Relaxed point defects in LaTaO4 (Cmc21)

Each is one defect in a periodic cell, named by the atoms that it adds and removes. Nearby atoms may have rearranged, and its site needn't be the most stable one. Unless it was free, the lattice is the bulk crystal's, which may come from another functional.

O in place of one La atom (La9O41Ta10, charge -4, atomic moments summing to 0.9 μB), loosely relaxed in r2SCAN:
60
Lattice="-1.9762 -7.3533 -5.6494 1.9762 -7.3533 5.6494 -7.9049 0 5.6494" pbc="T T T"
O -4.021 -7.715 -3.51
La -1.97 -9.975 -2.825
Ta -4.007 -6.001 -2.569
O -1.986 -6.078 -2.271
O -3.982 -9.739 -1.308
O -3.94 -4.369 -1.348
O -7.593 -6.918 -0.655
O -4.032 -6.87 -0.598
La -6.065 -4.811 -0.053
La -1.964 -4.895 0.082
Ta -3.948 -8.596 0.233
Ta 0.013 -8.603 0.233
O -1.98 -8.656 0.252
Ta -7.902 -8.557 0.255
O -0.005 -1.222 0.421
O -5.912 -8.72 0.485
O -7.916 -10.254 1.404
O -3.882 -10.226 1.406
O -2.002 -2.87 1.412
O 0.037 -10.098 1.473
O -2.033 -12.182 1.644
O -4.055 -4.894 1.568
O -0.124 -4.815 1.607
O -7.769 -4.876 1.698
O -7.912 -7.704 2.118
O -3.865 -7.736 2.141
O -0.317 -7.654 2.144
La -5.911 -10.011 2.741
La -1.92 -9.879 2.772
La -3.986 -2.502 2.775
Ta -7.925 -6.056 3.117
Ta 0.176 -6.08 3.124
Ta -3.902 -6.037 3.092
O -1.994 -5.874 3.196
O -3.959 -13.341 3.283
O -5.917 -6.139 3.391
O -6.053 -11.849 4.179
O -7.818 -9.484 4.235
O 0.094 -4.448 4.205
O -7.923 -4.367 4.315
O -3.992 -4.385 4.268
O -4.054 -9.758 4.388
O 0.032 -9.688 4.359
O -5.929 -2.332 4.366
O -3.814 -6.898 5.005
O -0.35 -6.904 4.982
O -7.899 -6.78 5.127
La -1.877 -4.84 5.615
La -5.951 -4.881 5.668
Ta -3.948 -8.591 5.911
Ta -0.009 -8.56 5.892
O -1.985 -8.785 6.022
O -5.91 -8.473 6.18
O -3.993 -10.246 7.066
O -3.75 -4.919 7.214
O -3.715 -7.79 7.803
O -5.916 -5.856 7.874
La -5.933 -9.845 8.485
Ta -4.099 -6.101 8.764
O -5.933 -7.141 9.407

O in place of one Ta atom (La10O41Ta9, charge -1), loosely relaxed in r2SCAN:
60
Lattice="-1.9762 -7.3533 -5.6494 1.9762 -7.3533 5.6494 -7.9049 0 5.6494" pbc="T T T"
O -4.233 -7.782 -3.472
La -1.999 -9.979 -2.872
O -1.938 -6.151 -2.931
Ta -3.93 -6.081 -2.627
O -1.792 -11.828 -1.42
O -4.004 -9.811 -1.368
O -3.817 -4.436 -1.446
O -3.486 -6.962 -0.771
O -0.49 -7.276 -0.699
O -8.115 -6.918 -0.682
O -0.403 -8.574 -0.206
O -5.944 -8.584 0.13
Ta -3.994 -8.572 0.124
La -1.946 -4.82 0.054
Ta -7.992 -8.685 0.171
La 0.026 -12.275 0.252
Ta -2.001 -1.278 0.267
O -2.059 -9.213 0.36
O -0.009 -1.225 0.662
O -3.997 -10.172 1.363
O -2.142 -12.289 1.532
O -7.602 -5.136 1.455
O 0.056 -4.999 1.526
O -4.129 -4.805 1.541
O -1.955 -2.94 1.475
O 0.158 -10.582 1.691
O -3.9 -7.629 1.948
O -7.68 -7.976 2.17
O -0.301 -7.905 2.49
La -5.942 -9.835 2.703
La -1.8 -9.837 2.723
La -4.074 -2.447 2.796
Ta -7.845 -6.197 2.926
Ta -3.963 -6.004 3.019
Ta -5.877 -13.447 3.119
Ta 0.013 -6.155 3.07
O -1.978 -5.768 3.084
O -5.874 -6.359 3.445
O -3.909 -13.345 3.53
O -6.097 -11.72 4.204
O -4.133 -4.372 4.219
O -6.179 -2.274 4.227
O -4.068 -9.637 4.303
O -7.891 -4.922 4.382
O 0.229 -9.821 4.47
O -7.929 -9.503 4.517
O -3.535 -6.762 4.912
O 0.036 -6.911 5.028
La -3.941 -11.868 5.51
La -1.989 -4.729 5.506
Ta -3.947 -8.433 5.815
La -5.879 -5.275 5.784
O -1.932 -8.853 5.899
O -5.712 -7.904 6.142
O -5.897 -3.009 6.93
O -4.154 -10.052 6.98
O -3.831 -4.925 7.234
O -3.523 -7.689 7.77
La -6.115 -9.298 8.217
O -5.895 -6.334 8.586

O in place of one Ta atom (La10O41Ta9, charge -3), loosely relaxed in r2SCAN:
60
Lattice="-1.9762 -7.3533 -5.6494 1.9762 -7.3533 5.6494 -7.9049 0 5.6494" pbc="T T T"
O -4.19 -7.782 -3.477
O -1.954 -6.11 -2.89
La -1.825 -9.972 -2.777
Ta -3.908 -6.062 -2.672
O -3.867 -9.714 -1.298
O -8.195 -6.914 -0.688
O -0.562 -6.92 -0.691
O -3.689 -6.812 -0.727
O -1.082 -8.309 -0.599
La -5.811 -4.62 -0.126
O -5.983 -8.502 0.016
La -1.928 -4.823 0.004
Ta -8.003 -8.692 0.15
Ta -4.064 -8.492 0.168
Ta -1.942 -1.316 0.286
O -1.979 -8.429 0.521
O 0.023 -1.291 0.708
O -3.945 -10.096 1.339
O -2.177 -12.288 1.486
O -7.637 -5.051 1.49
O 0.008 -5.072 1.544
O -1.971 -2.946 1.485
O 0.02 -10.588 1.613
O -4.046 -4.822 1.58
O -4.093 -7.615 1.995
O -7.691 -7.935 2.201
O -0.12 -7.995 2.561
La -1.811 -9.782 2.701
La -6.037 -9.894 2.847
La -3.999 -2.39 2.817
Ta -7.87 -6.145 2.979
Ta -5.836 -13.467 3.142
Ta 0.012 -6.223 3.106
O -2.011 -6.052 3.139
Ta -3.979 -6.006 3.069
O -3.88 -13.399 3.488
O -5.904 -6.281 3.502
O -7.861 -10.36 4.039
O -1.843 -11.72 4.134
O -4.08 -4.323 4.213
O -6.158 -2.215 4.167
O -5.789 -11.82 4.279
O -4.018 -9.616 4.32
O -7.848 -4.7 4.3
O -0.089 -4.57 4.258
O 0.225 -9.872 4.479
O 0.256 -6.965 5.03
O -3.681 -6.718 5.014
La -7.891 -12.133 5.617
La -2.054 -4.678 5.565
Ta -3.933 -8.469 5.848
O -1.889 -8.729 5.86
La -5.907 -5.336 5.857
O -5.72 -8.063 6.222
O -5.842 -3.027 6.79
O -4.005 -10.112 6.987
O -3.847 -4.915 7.273
O -3.491 -7.707 7.784
La -6.103 -9.625 8.206
O -5.882 -6.156 8.593

O in place of one Ta atom (La10O41Ta9, charge -2, atomic moments summing to 0.9 μB), loosely relaxed in r2SCAN:
60
Lattice="-1.9762 -7.3533 -5.6494 1.9762 -7.3533 5.6494 -7.9049 0 5.6494" pbc="T T T"
O -4.224 -7.778 -3.453
La -2.002 -9.931 -2.859
O -1.952 -6.168 -2.852
Ta -3.959 -6.072 -2.605
O -1.802 -11.813 -1.429
O -3.989 -9.83 -1.352
O -8.131 -6.939 -0.688
O -3.687 -6.891 -0.748
La -1.97 -4.774 0.022
O -6.007 -8.682 0.129
La 0.017 -12.323 0.218
Ta -7.945 -8.708 0.158
Ta -3.871 -8.603 0.165
Ta -1.977 -1.263 0.278
O -2.099 -8.937 0.41
O -0.03 -1.194 0.668
O -4.091 -10.248 1.385
O -7.625 -5.149 1.427
O -2.128 -12.283 1.517
O 0.018 -5.046 1.497
O -4.123 -4.817 1.535
O -1.955 -2.937 1.482
O 0.154 -10.604 1.641
O -4.021 -7.668 2.005
O -7.713 -7.962 2.165
O -0.263 -7.917 2.499
La -1.818 -9.839 2.613
La -5.946 -9.861 2.653
La -4.061 -2.442 2.842
Ta -7.857 -6.184 2.926
Ta -3.978 -6.015 3.014
Ta -5.908 -13.461 3.117
Ta -0.014 -6.157 3.063
O -1.995 -5.792 3.072
O -5.896 -6.3 3.445
O -3.934 -13.284 3.476
O -6.087 -11.748 4.206
O -1.853 -11.735 4.173
O -4.136 -4.388 4.228
O -6.214 -2.312 4.224
O -4.091 -9.628 4.33
O -7.935 -4.853 4.341
O -7.881 -9.547 4.425
O 0.205 -9.806 4.475
O -8.089 -7.288 4.917
O -3.528 -6.792 4.888
O -0.03 -6.896 5.04
O -7.766 -8.558 5.339
La -3.942 -11.869 5.494
La -2.013 -4.74 5.52
Ta -3.904 -8.444 5.841
La -5.927 -5.288 5.769
O -1.93 -8.852 5.97
O -5.627 -7.839 6.259
O -5.97 -3.027 6.944
O -4.157 -10.074 6.991
O -3.907 -4.981 7.203
O -3.488 -7.725 7.838
La -6.113 -9.345 8.224
O -5.923 -6.312 8.643

O in place of one Ta atom (La10O41Ta9, charge -4, atomic moments summing to 0.9 μB), loosely relaxed in r2SCAN:
60
Lattice="-1.9762 -7.3533 -5.6494 1.9762 -7.3533 5.6494 -7.9049 0 5.6494" pbc="T T T"
O -4.168 -7.794 -3.426
O -1.946 -6.129 -2.84
La -1.847 -9.76 -2.606
Ta -3.916 -6.063 -2.626
O -4.016 -9.783 -1.312
O -0.461 -8.17 -0.777
O -8.235 -6.914 -0.697
O -3.623 -6.883 -0.717
O -0.283 -6.803 -0.729
La -5.825 -4.571 -0.139
La -0.024 -12.111 -0.044
La -1.89 -4.747 -0.016
O -6.004 -8.515 0.068
Ta -7.945 -8.691 0.164
Ta -3.937 -8.573 0.215
Ta -1.916 -1.288 0.327
O -2.141 -8.986 0.463
O 0.018 -1.249 0.74
O -4.185 -10.218 1.403
O -7.665 -5.024 1.381
O -2.181 -12.306 1.507
O 0.004 -5.133 1.472
O -4.036 -4.839 1.535
O -1.935 -2.95 1.505
O 0.051 -10.632 1.671
O -4.089 -7.667 2.043
O -7.697 -7.885 2.19
O -0.185 -7.982 2.544
La -1.846 -9.793 2.648
La -6.054 -9.836 2.836
La -4.002 -2.388 2.845
Ta -7.867 -6.056 2.906
Ta -3.976 -6.003 3.035
Ta -5.867 -13.469 3.149
Ta -0.006 -6.2 3.074
O -2.025 -6.004 3.106
O -5.916 -6.227 3.441
O -3.88 -13.408 3.51
O -7.885 -10.38 4.062
O -5.8 -11.806 4.231
O -1.841 -11.731 4.158
O -7.869 -4.54 4.157
O -0.12 -4.536 4.221
O -4.12 -4.354 4.21
O -6.151 -2.217 4.183
O -4.013 -9.626 4.355
O 0.198 -9.833 4.51
O 0.177 -6.949 5.034
O -3.665 -6.754 4.963
La -2.079 -4.693 5.559
La -5.927 -5.322 5.819
Ta -3.918 -8.459 5.883
O -1.888 -8.74 5.958
O -5.696 -8.02 6.255
O -5.893 -3.015 6.832
O -4.037 -10.111 7.014
O -3.922 -5.007 7.225
O -3.485 -7.72 7.819
La -6.113 -9.615 8.249
O -5.912 -6.16 8.634

La in place of one O atom (La11O39Ta10, charge +1), loosely relaxed in r2SCAN:
60
Lattice="-1.9762 -7.3533 -5.6494 1.9762 -7.3533 5.6494 -7.9049 0 5.6494" pbc="T T T"
O -4.208 -7.653 -3.554
La -1.976 -7.725 -2.271
O -3.845 -9.698 -1.314
O -3.754 -6.841 -0.772
La -2.028 -4.812 -0.139
La -0.017 -12.261 0.032
La -5.945 -4.623 -0.037
Ta 0.009 -8.666 0.156
O -5.96 -8.503 0.169
Ta -3.996 -8.51 0.225
O -1.971 -8.567 0.333
Ta -7.97 -8.547 0.266
Ta -1.975 -1.337 0.308
O -0.016 -1.319 0.858
O -0.013 -10.303 1.316
O -2.061 -12.166 1.416
O -3.991 -10.168 1.373
O -2.071 -2.977 1.433
O -0.133 -5.209 1.477
O -3.994 -5.039 1.485
O -7.839 -4.741 1.508
O -3.939 -7.772 2.119
O -7.723 -7.619 2.095
O -0.036 -8.002 2.179
La 0.033 -3.202 2.546
La -1.974 -9.718 2.746
La -5.926 -9.843 2.798
Ta -2.29 -13.2 2.944
Ta -7.599 -5.823 3.02
La -4.006 -2.268 2.961
Ta -5.966 -13.435 3.129
Ta 0.004 -6.354 3.11
Ta -3.901 -6.057 3.054
O -1.947 -6.223 3.335
O -5.762 -6.29 3.535
O -4.104 -13.613 3.666
O -2.047 -11.666 4.126
O -5.996 -11.742 4.239
O 0.008 -4.668 4.246
O -3.98 -4.342 4.159
O -7.992 -9.755 4.254
O -7.762 -4.376 4.266
O -6.056 -2.181 4.309
O 0.082 -9.84 4.419
O -3.988 -9.686 4.354
O 0.396 -7.111 4.89
O -7.984 -6.944 4.887
O -6.388 -14.234 5.013
O -3.835 -6.763 5.115
La -2.034 -4.665 5.544
La -5.806 -5.16 5.814
O -1.937 -8.601 5.888
Ta -3.91 -8.514 5.877
O -5.923 -8.538 6.02
O -5.845 -2.979 6.945
O -3.874 -10.153 7.077
O -3.772 -4.916 7.269
O -3.883 -7.736 7.783
La -5.934 -9.783 8.401
O -5.96 -6.016 8.488

La in place of one O atom (La11O39Ta10, charge +3), loosely relaxed in r2SCAN:
60
Lattice="-1.9762 -7.3533 -5.6494 1.9762 -7.3533 5.6494 -7.9049 0 5.6494" pbc="T T T"
O -4.059 -7.632 -3.507
La -2.044 -8.012 -2.178
O -3.82 -9.63 -1.278
O -0.33 -6.96 -0.871
O -3.643 -6.863 -0.806
O -8.311 -6.873 -0.661
La -2.019 -4.907 -0.128
La -0.032 -12.345 0.025
La -5.952 -4.583 -0.026
Ta 0.015 -8.687 0.198
Ta -7.971 -8.541 0.231
O -5.967 -8.396 0.164
Ta -4.038 -8.5 0.296
Ta -1.958 -1.386 0.304
O -1.977 -8.542 0.486
O 0.006 -1.391 0.813
O 0.008 -10.329 1.245
O -7.725 -10.293 1.295
O -4.03 -10.139 1.384
O -0.084 -5.341 1.44
O -3.958 -5.037 1.447
O -2.114 -12.156 1.473
O -2.032 -2.985 1.461
O -7.822 -4.788 1.557
O -7.832 -7.637 2.13
O 0.099 -8.071 2.223
O -4.08 -7.761 2.179
La 0.136 -3.356 2.42
La -1.968 -9.734 2.765
La -5.932 -9.759 2.897
La -3.987 -2.234 2.937
Ta -2.257 -13.221 2.984
Ta -3.858 -6.029 3.017
Ta -7.653 -5.905 3.048
Ta -6.001 -13.367 3.088
Ta 0.017 -6.408 3.13
O -1.944 -6.308 3.269
O -5.818 -6.123 3.426
O -4.063 -13.526 3.56
O -3.933 -4.315 4.111
O -2.023 -11.695 4.154
O -8.117 -9.68 4.233
O -0.041 -4.694 4.236
O -5.999 -11.701 4.257
O -7.808 -4.417 4.278
O -6.03 -2.241 4.322
O 0.041 -9.854 4.427
O -3.911 -9.665 4.38
O 0.422 -7.131 4.911
O -3.875 -6.728 5.069
La -2.018 -4.633 5.543
La -5.727 -5.023 5.705
O -5.952 -8.485 5.853
Ta -3.898 -8.467 5.882
O -1.921 -8.532 6.027
O -3.91 -10.114 7.073
O -3.791 -4.889 7.233
O -3.978 -7.694 7.78
La -5.923 -9.835 8.431
O -5.965 -5.901 8.6

La in place of one O atom (La11O39Ta10, charge -1), loosely relaxed in r2SCAN:
60
Lattice="-1.9762 -7.3533 -5.6494 1.9762 -7.3533 5.6494 -7.9049 0 5.6494" pbc="T T T"
O -3.602 -7.627 -3.508
La -1.984 -9.65 -2.634
Ta -3.938 -5.998 -2.479
O -1.965 -6.02 -2.061
O -4.131 -9.842 -1.411
O -7.655 -7.009 -0.711
O -4.202 -6.998 -0.688
La -1.913 -4.079 -0.368
O -1.966 -8.969 -0.012
Ta -4.067 -8.798 0.185
La -5.959 -5.108 0.217
Ta -7.919 -8.675 0.281
O -5.982 -8.752 0.597
La -2.009 -6.729 0.718
O -5.947 -3.041 1.348
O -3.961 -10.424 1.357
O -8.067 -5.141 1.45
O -0.093 -5.121 1.429
O -1.853 -2.702 1.414
O 0.125 -10.204 1.522
O -1.831 -12.178 1.63
O -3.78 -4.956 1.568
O -3.77 -7.874 2.058
O -8.17 -7.843 2.169
La -2.028 -9.871 2.698
La -3.968 -2.672 2.741
La -5.943 -10.083 2.773
O -3.9 -13.471 2.894
O -5.939 -6.132 2.898
Ta -5.853 -13.558 3.083
Ta -3.958 -6.176 3.132
Ta -7.929 -6.124 3.079
Ta 0.047 -6.034 3.084
O -1.944 -6.193 3.235
O -7.819 -4.333 4.088
O -0.055 -4.344 4.155
O -5.797 -11.905 4.263
O -2.085 -11.704 4.292
O -7.764 -9.967 4.348
O -3.966 -9.668 4.28
O -0.107 -9.435 4.297
O -3.976 -4.511 4.261
O -5.814 -2.489 4.397
O -7.692 -6.992 4.927
O -3.996 -6.941 4.996
O -0.038 -6.617 5.126
La -7.897 -12.171 5.589
La -5.945 -4.861 5.617
O -7.898 -1.19 5.636
La -1.983 -5.006 5.663
Ta -7.756 -8.743 5.869
Ta -3.895 -8.688 5.878
Ta 0.055 -8.317 5.975
O -1.935 -8.522 6.107
O -5.854 -8.598 6.177
O -6.115 -2.988 7.071
O -4.045 -4.978 7.22
O -3.909 -7.955 7.878
La -5.798 -9.508 8.592
O -5.911 -6.25 8.882

La in place of one O atom (La11O39Ta10, charge +2, atomic moments summing to 0.8 μB), loosely relaxed in r2SCAN:
60
Lattice="-1.9762 -7.3533 -5.6494 1.9762 -7.3533 5.6494 -7.9049 0 5.6494" pbc="T T T"
O -4.139 -7.639 -3.536
La -1.998 -7.852 -2.209
O -3.808 -9.649 -1.317
O -3.69 -6.844 -0.773
La -2.03 -4.858 -0.144
La -5.95 -4.592 -0.04
La -0.023 -12.321 0.054
Ta 0.011 -8.677 0.185
Ta -7.975 -8.548 0.247
O -5.961 -8.46 0.165
Ta -4.018 -8.508 0.258
Ta -1.968 -1.361 0.302
O -1.972 -8.57 0.409
O -0.007 -1.347 0.83
O 0.014 -10.323 1.272
O -2.096 -12.16 1.444
O -4.013 -10.154 1.372
O -2.052 -2.985 1.44
O -0.11 -5.262 1.467
O -3.988 -5.018 1.476
O -7.817 -4.776 1.532
O -3.973 -7.759 2.142
O -7.762 -7.643 2.111
O -0.018 -8.046 2.216
La 0.08 -3.255 2.479
La -5.943 -9.813 2.818
La -1.975 -9.727 2.759
La -3.998 -2.265 2.943
Ta -2.266 -13.207 2.969
Ta -3.895 -6.034 3.044
Ta -7.633 -5.868 3.039
Ta -5.974 -13.409 3.112
Ta 0.008 -6.387 3.124
O -1.949 -6.22 3.306
O -5.795 -6.24 3.492
O -4.073 -13.55 3.628
O -2.033 -11.672 4.141
O -6.029 -11.722 4.242
O -8.061 -9.681 4.226
O 0.015 -4.68 4.235
O -3.97 -4.327 4.15
O -7.78 -4.399 4.272
O -6.046 -2.184 4.296
O 0.069 -9.849 4.422
O -3.978 -9.676 4.364
O 0.402 -7.114 4.905
O -8.113 -6.94 4.861
O -6.357 -14.226 5.002
O -3.843 -6.746 5.094
La -2.03 -4.649 5.538
La -5.775 -5.15 5.785
O -1.93 -8.586 5.925
Ta -3.904 -8.491 5.878
O -5.938 -8.463 5.986
O -5.812 -2.98 6.922
O -3.906 -10.129 7.074
O -3.783 -4.902 7.255
O -3.86 -7.711 7.778
La -5.936 -9.822 8.423
O -5.955 -6.024 8.501

La in place of one O atom (La11O39Ta10, charge +4, atomic moments summing to 0.5 μB), loosely relaxed in r2SCAN:
60
Lattice="-1.9762 -7.3533 -5.6494 1.9762 -7.3533 5.6494 -7.9049 0 5.6494" pbc="T T T"
O -4.033 -7.62 -3.49
La -2.024 -8.037 -2.172
O -3.779 -9.622 -1.285
O -0.345 -6.955 -0.907
O -3.607 -6.856 -0.862
La -2.024 -4.874 -0.099
La -0.055 -12.346 0.011
La -5.978 -4.551 -0.005
O -5.952 -8.374 0.122
Ta 0.01 -8.698 0.209
Ta -7.962 -8.535 0.227
Ta -4.026 -8.514 0.297
Ta -1.953 -1.382 0.303
O -1.973 -8.502 0.496
O 0.016 -1.388 0.821
O -0.009 -10.34 1.238
O -7.705 -10.267 1.309
O -4.028 -10.135 1.373
O -0.103 -5.368 1.436
O -3.949 -5.036 1.442
O -2.135 -12.197 1.509
O -2.019 -2.979 1.47
O -7.845 -4.818 1.573
O -7.825 -7.627 2.131
O 0.116 -8.097 2.228
O -4.096 -7.753 2.169
La 0.152 -3.385 2.406
La -1.967 -9.759 2.773
La -5.928 -9.751 2.918
La -3.981 -2.241 2.938
Ta -2.344 -13.257 3.035
Ta -3.825 -6.033 3.008
Ta -6.06 -13.354 3.074
Ta 0.009 -6.436 3.124
Ta -7.584 -5.925 3.071
O -1.936 -6.342 3.267
O -5.787 -6.085 3.411
O -4.105 -13.505 3.552
O -3.899 -4.315 4.097
O -2.013 -11.719 4.161
O -8.141 -9.681 4.236
O -0.05 -4.714 4.228
O -6.017 -11.699 4.263
O -7.836 -4.429 4.274
O -6.025 -2.273 4.341
O 0.031 -9.856 4.435
O -3.897 -9.663 4.39
O 0.445 -7.139 4.904
O -6.354 -14.233 4.968
O -3.884 -6.721 5.063
La -2.006 -4.643 5.548
La -5.698 -4.946 5.682
O -5.959 -8.492 5.827
Ta -3.896 -8.455 5.885
O -1.916 -8.51 6.051
O -3.918 -10.105 7.082
O -3.798 -4.872 7.234
O -3.993 -7.682 7.781
La -5.925 -9.85 8.44
O -5.991 -5.864 8.581

La in place of one Ta atom (La11O40Ta9, charge -2), loosely relaxed in r2SCAN:
60
Lattice="-1.9762 -7.3533 -5.6494 1.9762 -7.3533 5.6494 -7.9049 0 5.6494" pbc="T T T"
O -3.891 -7.869 -3.444
La -1.97 -10.033 -2.902
Ta -3.95 -6.133 -2.627
O -1.968 -6.058 -2.509
O -3.916 -4.475 -1.46
O -3.927 -9.757 -1.289
O -7.898 -6.901 -0.681
O -4.03 -6.944 -0.716
La -5.875 -4.839 -0.062
La -1.92 -4.775 -0.129
La -0.054 -8.48 -0.019
Ta -7.92 -8.583 0.236
Ta -4.013 -8.636 0.238
Ta -1.967 -1.257 0.253
O -5.982 -8.657 0.398
O -0.001 -1.255 0.424
O -2.193 -8.494 0.72
O -4.014 -10.35 1.363
O -0.004 -10.416 1.448
O -7.851 -4.955 1.385
O -1.983 -2.965 1.384
O -5.82 -2.946 1.373
O -2.016 -12.344 1.504
O -3.884 -5.027 1.465
O 0.033 -4.936 1.584
O -7.859 -7.788 2.244
O -4.259 -7.837 2.218
O 0.116 -7.882 2.373
La -1.919 -9.94 2.707
La -5.955 -9.946 2.752
La -3.946 -2.469 2.802
Ta -3.953 -6.129 3.002
Ta -7.897 -5.975 2.973
O -3.947 -13.457 3.135
O -1.985 -6.191 3.131
Ta -0.011 -6.144 3.077
O -5.928 -5.946 3.21
O -7.931 -4.175 3.991
O -7.933 -10.182 4.123
O -5.798 -11.813 4.184
O -3.935 -4.426 4.166
O -3.847 -9.784 4.334
O -0.133 -4.499 4.259
O -5.923 -2.349 4.35
O -0.05 -9.758 4.404
O -3.827 -6.903 4.95
O -7.904 -6.358 4.949
O -0.026 -6.909 5.022
La -5.99 -4.739 5.476
La -7.899 -12.156 5.581
La -2.027 -4.928 5.63
Ta -3.875 -8.633 5.831
O -5.745 -8.621 6.068
O -1.921 -8.568 6.185
O -5.954 -2.921 6.972
O -4.05 -4.98 7.15
O -3.912 -7.826 7.837
La -5.958 -9.656 8.356
Ta -3.966 -6.106 8.684
O -5.922 -6.066 8.941

La in place of one Ta atom (La11O40Ta9, charge -1, atomic moments summing to 0.9 μB), loosely relaxed in r2SCAN:
60
Lattice="-1.9762 -7.3533 -5.6494 1.9762 -7.3533 5.6494 -7.9049 0 5.6494" pbc="T T T"
O -3.89 -7.862 -3.46
La -1.98 -10.036 -2.915
Ta -3.944 -6.139 -2.631
O -1.948 -6.09 -2.487
O -3.921 -4.467 -1.46
O -3.897 -9.739 -1.293
O -7.866 -6.903 -0.669
O -4.04 -6.924 -0.71
La -5.874 -4.825 -0.085
La -2.012 -4.797 -0.053
La -0.06 -8.436 -0.013
Ta -7.924 -8.62 0.188
Ta -4.009 -8.625 0.232
Ta -1.96 -1.262 0.238
O -5.984 -8.71 0.34
O 0.004 -1.256 0.427
O -2.191 -8.432 0.736
O -0.021 -10.354 1.401
O -3.982 -10.336 1.364
O -7.881 -4.874 1.428
O -2.005 -2.962 1.387
O -5.826 -2.946 1.375
O -1.978 -12.333 1.512
O -3.917 -5.014 1.488
O 0.023 -4.95 1.586
O -7.83 -7.793 2.205
O -4.303 -7.831 2.211
O 0.194 -7.881 2.366
La -5.941 -9.943 2.75
La -1.93 -9.925 2.718
La -3.942 -2.473 2.812
Ta -7.896 -6.023 2.892
Ta -3.962 -6.14 3.014
O -3.94 -13.452 3.115
O -1.993 -6.234 3.114
Ta -0.013 -6.152 3.075
O -5.949 -5.93 3.206
O -7.944 -10.121 4.132
O -5.806 -11.807 4.192
O -0.131 -4.5 4.25
O -3.909 -4.429 4.177
O -7.944 -4.314 4.152
O -3.851 -9.777 4.335
O -5.976 -2.4 4.321
O -0.005 -9.784 4.395
O -7.893 -6.264 4.942
O -3.886 -6.894 4.961
O -0.041 -6.911 5.018
La -7.919 -12.124 5.539
La -5.892 -4.769 5.541
La -1.998 -4.928 5.651
Ta -3.877 -8.632 5.837
O -5.758 -8.659 6.078
O -1.924 -8.571 6.164
O -5.943 -2.924 6.971
O -4.018 -4.972 7.164
O -3.94 -7.829 7.841
La -5.964 -9.718 8.302
Ta -3.961 -6.113 8.697
O -5.915 -6.033 8.945

Ta in place of one O atom (La10O39Ta11, charge +1), loosely relaxed in r2SCAN:
60
Lattice="-1.9762 -7.3533 -5.6494 1.9762 -7.3533 5.6494 -7.9049 0 5.6494" pbc="T T T"
O -3.448 -7.717 -3.413
La -1.966 -10.026 -2.977
Ta -4.053 -5.956 -2.696
Ta -1.979 -7.364 -1.671
O -4.101 -9.839 -1.25
O -3.931 -6.949 -0.773
O -8.005 -6.885 -0.651
La -2 -4.699 -0.087
La -5.941 -4.798 -0.034
Ta -4.031 -8.64 0.214
O -1.984 -8.572 0.188
O -0.01 -1.45 0.211
Ta -7.934 -8.574 0.265
Ta -1.963 -1.207 0.271
O -5.963 -8.425 0.592
O -1.931 -12.234 1.421
O -7.812 -10.261 1.404
O -3.967 -10.292 1.375
O 0.021 -10.248 1.389
O -7.955 -4.9 1.429
O -2.047 -2.868 1.42
O -3.982 -4.986 1.501
O -0.002 -4.977 1.47
O -3.762 -7.865 2.135
O -0.036 -7.824 2.114
O -8.382 -7.732 2.256
La -1.967 -9.764 2.714
La -5.868 -9.878 2.828
La -4.007 -2.578 2.796
Ta -3.939 -6.154 3.011
Ta -0.014 -6.113 3.013
Ta -7.808 -5.944 2.973
O -3.983 -13.679 3.203
O -5.898 -6.341 3.19
O -1.97 -6.048 3.207
O -2.014 -11.745 4.123
O -7.853 -4.359 4.142
O -5.834 -11.804 4.159
O -4.036 -4.498 4.18
O -0.023 -4.457 4.175
O -7.829 -9.874 4.359
O -3.857 -9.749 4.41
O -0.114 -9.706 4.4
O -5.844 -2.357 4.412
O -7.946 -6.937 4.886
O -3.864 -6.922 4.958
O 0.004 -6.905 4.958
La -7.9 -12.173 5.537
La -1.998 -4.845 5.544
La -5.88 -4.83 5.655
Ta -7.838 -8.664 5.825
Ta -3.907 -8.579 5.907
O -5.901 -8.573 5.984
O -1.947 -8.469 6.291
O -3.979 -10.286 7.055
O -3.922 -5.005 7.159
O -4.117 -7.863 7.847
La -5.929 -9.68 8.494
Ta -3.959 -6.136 8.692
O -5.946 -6.048 8.832

Ta in place of one O atom (La10O39Ta11, charge +3, atomic moments summing to 1.6 μB), loosely relaxed in r2SCAN:
60
Lattice="-1.9762 -7.3533 -5.6494 1.9762 -7.3533 5.6494 -7.9049 0 5.6494" pbc="T T T"
O -3.413 -7.681 -3.362
Ta -4.115 -5.931 -2.695
Ta -1.981 -7.471 -1.75
O -4.103 -9.794 -1.266
O -3.773 -6.935 -0.761
O -8.059 -6.877 -0.647
La -5.943 -4.743 -0.035
La -2.002 -4.736 -0.047
O -1.988 -8.597 0.106
Ta -7.951 -8.578 0.235
Ta -4.069 -8.647 0.241
Ta -1.955 -1.251 0.233
O -0.007 -1.467 0.261
O -5.967 -8.373 0.573
O -1.992 -12.257 1.413
O -3.958 -10.26 1.367
O 0.007 -10.266 1.363
O -7.795 -10.224 1.411
O -2.033 -2.879 1.415
O -3.99 -4.974 1.502
O 0.002 -4.994 1.475
O -7.92 -4.883 1.456
O -0.082 -7.859 2.119
O -3.739 -7.847 2.13
O -8.445 -7.674 2.295
La 0.02 -2.805 2.638
La -1.969 -9.748 2.738
La -4.008 -2.569 2.789
La -5.869 -9.874 2.869
Ta -0.013 -6.158 3.021
Ta -3.917 -6.138 3.008
Ta -7.748 -5.918 2.987
O -5.903 -6.358 3.201
O -1.97 -6.024 3.191
O -3.982 -13.667 3.261
O -1.989 -11.761 4.124
O -5.864 -11.799 4.179
O -4.047 -4.483 4.173
O -0.014 -4.494 4.182
O -7.851 -4.389 4.173
O -7.851 -9.843 4.33
O -3.847 -9.741 4.42
O -0.095 -9.734 4.387
O -5.858 -2.345 4.397
O -8.098 -6.947 4.891
O 0.047 -6.939 4.932
O -3.854 -6.895 4.958
La -7.911 -12.21 5.547
La -2.01 -4.817 5.523
La -5.844 -4.843 5.691
Ta -7.814 -8.702 5.842
Ta -3.879 -8.549 5.908
O -5.91 -8.529 5.956
O -1.928 -8.461 6.281
O -3.995 -10.253 7.052
O -3.896 -4.978 7.181
O -4.098 -7.841 7.836
La -5.909 -9.716 8.491
Ta -3.986 -6.122 8.698
O -5.948 -6.048 8.785
